Relaxed crystal structures

SnSeS (P21/c), relaxed in r2SCAN+rVV10:
{"group": "P2_1/c", "cell": {"a": 6.296, "b": 8.859, "c": 6.327, "beta": 98.92}, "sites": [["Sn", "4e", 0.1353, 0.1347, 0.1522], ["Se", "4e", 0.2615, 0.6146, 0.5108], ["S", "4e", 0.2655, 0.1287, 0.5305]]}

SiSeS (P21/c), relaxed in r2SCAN+rVV10:
{"group": "P2_1/c", "cell": {"a": 6.273, "b": 8.215, "c": 5.854, "beta": 101.35}, "sites": [["Si", "4e", 0.1205, 0.1386, 0.1174], ["Se", "4e", 0.2444, 0.6062, 0.5107], ["S", "4e", 0.2435, 0.146, 0.4854]]}

SiTeS (P21/c), relaxed in r2SCAN+rVV10:
{"group": "P2_1/c", "cell": {"a": 6.569, "b": 8.922, "c": 5.854, "beta": 99}, "sites": [["Si", "4e", 0.1191, 0.1436, 0.1225], ["Te", "4e", 0.26, 0.6052, 0.5127], ["S", "4e", 0.2314, 0.1545, 0.4868]]}

GeTeS (P21/c), relaxed in r2SCAN+rVV10:
{"group": "P2_1/c", "cell": {"a": 6.49, "b": 8.981, "c": 5.989, "beta": 98.08}, "sites": [["Ge", "4e", 0.1249, 0.1415, 0.1335], ["Te", "4e", 0.2702, 0.6107, 0.5077], ["S", "4e", 0.2429, 0.146, 0.5025]]}

SnTeS (P21/c), relaxed in r2SCAN+rVV10:
{"group": "P2_1/c", "cell": {"a": 6.674, "b": 9.32, "c": 6.369, "beta": 98.43}, "sites": [["Sn", "4e", 0.133, 0.1375, 0.1536], ["Te", "4e", 0.2754, 0.6177, 0.5067], ["S", "4e", 0.257, 0.1369, 0.5299]]}
